Relaxed structures: F-43m ZnS(100) on I-42d CaGeN2(001)

2 cells of ZnS(100) on 1 of CaGeN2(001), with [001] along [010]; the film is strained by +1.2% and +1.2% in the plane and −1.4% along its normal. The learned potential PET-MAD placed the film on the substrate, for up to three pairs of terminations. DFT then relaxed up to 6 Å on each side of the interface, with the rest of the substrate held and the rest of the film rigid, and the same atoms of each slab alone.

The interface (11 Ca, 11 Ge, 22 N, 14 S and 14 Zn atoms), relaxed in r2SCAN+rVV10:
72
Lattice="5.4352 0 0 0 5.4352 0 0 0 51.2" pbc="T T F"
N 0.778 1.96 6.674
Ca 2.791 2.735 7.06
Ge 0.262 0.447 7.348
N 1.355 4.582 8.06
N 4.088 0.88 8.15
Ca 0.104 2.784 8.995
Ge 2.734 5.411 9.019
N 3.634 4.009 9.838
N 1.813 1.285 9.974
Ca 5.413 0.003 10.799
Ge 2.728 2.687 10.792
N 1.351 3.634 11.641
N 4.066 1.784 11.714
Ca 2.718 0 12.559
Ge 0 2.718 12.559
N 0.928 1.359 13.442
N 4.507 4.076 13.442
Ge 0 0 14.325
Ca 2.718 2.718 14.325
N 4.076 0.928 15.209
N 1.359 4.507 15.209
Ge 2.718 0 16.092
Ca 0 2.718 16.092
N 1.789 1.359 16.975
N 3.646 4.076 16.975
Ca 0 0 17.859
Ge 2.718 2.718 17.859
N 4.076 1.789 18.742
N 1.359 3.646 18.742
Ca 2.718 0 19.625
Ge 0 2.718 19.625
N 0.929 1.382 20.524
N 4.517 4.076 20.526
Ge 0.025 0.004 21.392
Ca 2.772 2.681 21.486
N 1.432 4.516 22.181
N 4.156 0.877 22.403
Ca 0.073 2.773 23.003
Ge 2.718 5.38 23.19
N 1.781 1.409 23.923
N 3.673 3.925 23.948
Ca 5.265 0.167 24.784
Ge 2.813 2.588 24.946
N 3.897 1.569 26.015
S 1.354 3.886 26.104
Zn 2.804 0.291 27.105
Zn 5.099 2.589 27.197
S 1.206 1.355 28.461
S 3.949 4.178 28.46
Zn 2.556 2.784 29.738
Zn 5.322 0.018 29.826
S 3.932 1.419 31.083
S 1.236 4.104 31.124
Zn 2.583 0.044 32.425
Zn 5.301 2.762 32.425
S 1.224 1.403 33.748
S 3.942 4.121 33.748
Zn 5.301 0.044 35.072
Zn 2.583 2.762 35.072
S 3.942 1.403 36.395
S 1.224 4.121 36.395
Zn 2.583 0.044 37.718
Zn 5.301 2.762 37.718
S 1.224 1.404 39.024
S 3.941 4.12 39.054
Zn 5.316 0.065 40.36
Zn 2.561 2.744 40.362
S 3.942 1.406 41.696
S 1.221 4.124 41.696
Zn 4.972 3.095 42.935
Zn 2.908 5.16 42.931
S 3.933 4.121 44.533

The strained slab of F-43m ZnS(100) alone (14 S and 14 Zn atoms), relaxed in r2SCAN+rVV10:
28
Lattice="5.4352 0 0 0 5.4352 0 0 0 32" pbc="T T F"
S 1.22 4.124 6.522
Zn 0.199 3.095 8.134
Zn 2.248 5.144 8.135
S 1.222 1.403 9.379
S 3.94 4.119 9.379
Zn 5.279 0.063 10.713
Zn 2.601 2.742 10.713
S 3.939 1.401 12.046
S 1.222 4.119 12.021
Zn 2.58 0.042 13.353
Zn 5.298 2.76 13.353
S 1.221 1.401 14.676
S 3.939 4.119 14.676
Zn 5.298 0.042 16
Zn 2.58 2.76 16
S 3.939 1.401 17.323
S 1.221 4.119 17.323
Zn 2.58 0.042 18.646
Zn 5.298 2.76 18.646
S 1.221 1.401 19.952
S 3.938 4.118 19.982
Zn 5.313 0.063 21.287
Zn 2.558 2.742 21.289
S 3.939 1.404 22.624
S 1.219 4.122 22.624
Zn 4.97 3.093 23.863
Zn 2.905 5.158 23.859
S 3.93 4.119 25.461

The interface (11 Ca, 11 Ge, 22 N, 14 S and 14 Zn atoms), relaxed in r2SCAN+rVV10:
72
Lattice="5.4352 0 0 0 5.4352 0 0 0 50.4" pbc="T T F"
N 0.778 1.96 6.717
Ca 2.791 2.735 7.102
Ge 0.262 0.447 7.39
N 1.355 4.582 8.102
N 4.088 0.88 8.193
Ca 0.104 2.784 9.038
Ge 2.734 5.411 9.061
N 3.634 4.009 9.88
N 1.813 1.285 10.017
Ca 5.413 0.003 10.841
Ge 2.728 2.687 10.835
N 1.351 3.634 11.684
N 4.066 1.784 11.757
Ca 2.718 0 12.601
Ge 0 2.718 12.601
N 0.928 1.359 13.484
N 4.507 4.076 13.484
Ge 0 0 14.368
Ca 2.718 2.718 14.368
N 4.076 0.928 15.251
N 1.359 4.507 15.251
Ge 2.718 0 16.134
Ca 0 2.718 16.134
N 1.789 1.359 17.018
N 3.646 4.076 17.018
Ca 0 0 17.901
Ge 2.718 2.718 17.901
N 4.076 1.789 18.785
N 1.359 3.646 18.785
Ca 2.718 0 19.668
Ge 0 2.718 19.668
N 0.925 1.361 20.564
N 4.504 4.059 20.558
Ge 5.411 5.434 21.426
Ca 2.688 2.737 21.474
N 4.015 0.914 22.224
N 1.287 4.56 22.42
Ca 0.017 2.663 23.147
Ge 2.702 0.041 23.21
N 1.901 1.506 24.04
N 3.567 4.153 24.149
Ge 3.098 2.557 24.942
Ca 0.087 5.41 25.034
N 4.739 2.014 25.357
Zn 0.132 2.791 26.854
S 2.141 1.998 27.476
S 4.762 4.762 27.629
Zn 0.777 0.583 28.901
Zn 3.378 3.376 28.898
S 4.83 2.013 30.188
S 2.116 4.736 30.267
Zn 3.498 0.672 31.546
Zn 0.734 3.357 31.541
S 2.115 2.014 32.867
S 4.832 4.731 32.867
Zn 0.756 0.655 34.19
Zn 3.474 3.372 34.19
S 4.832 2.014 35.514
S 2.115 4.731 35.514
Zn 3.474 0.655 36.837
Zn 0.756 3.372 36.837
S 2.115 2.014 38.16
S 4.832 4.731 38.16
Zn 0.755 0.655 39.484
Zn 3.472 3.374 39.462
S 4.819 2.026 40.802
S 2.125 4.72 40.804
Zn 3.469 0.658 42.138
Zn 0.751 3.374 42.138
S 1.976 1.881 43.505
S 4.965 4.87 43.505
Zn 3.472 3.375 43.69

The strained slab of F-43m ZnS(100) alone (14 S and 14 Zn atoms), relaxed in r2SCAN+rVV10:
28
Lattice="5.4352 0 0 0 5.4352 0 0 0 30.24" pbc="T T F"
Zn 0.765 3.372 6.944
S 2.26 1.875 7.124
S 4.707 4.867 7.127
Zn 0.768 0.652 8.491
Zn 3.485 3.369 8.488
S 4.853 2.021 9.83
S 2.116 4.719 9.83
Zn 3.485 0.653 11.14
Zn 0.768 3.37 11.162
S 2.124 2.011 12.472
S 4.842 4.729 12.472
Zn 0.766 0.652 13.796
Zn 3.483 3.37 13.796
S 4.842 2.011 15.119
S 2.124 4.729 15.119
Zn 3.483 0.652 16.442
Zn 0.766 3.37 16.442
S 2.124 2.011 17.766
S 4.842 4.729 17.766
Zn 0.765 0.653 19.09
Zn 3.482 3.371 19.067
S 4.828 2.024 20.408
S 2.134 4.718 20.409
Zn 3.479 0.655 21.743
Zn 0.761 3.372 21.744
S 1.986 1.878 23.111
S 4.974 4.867 23.111
Zn 3.481 3.372 23.296
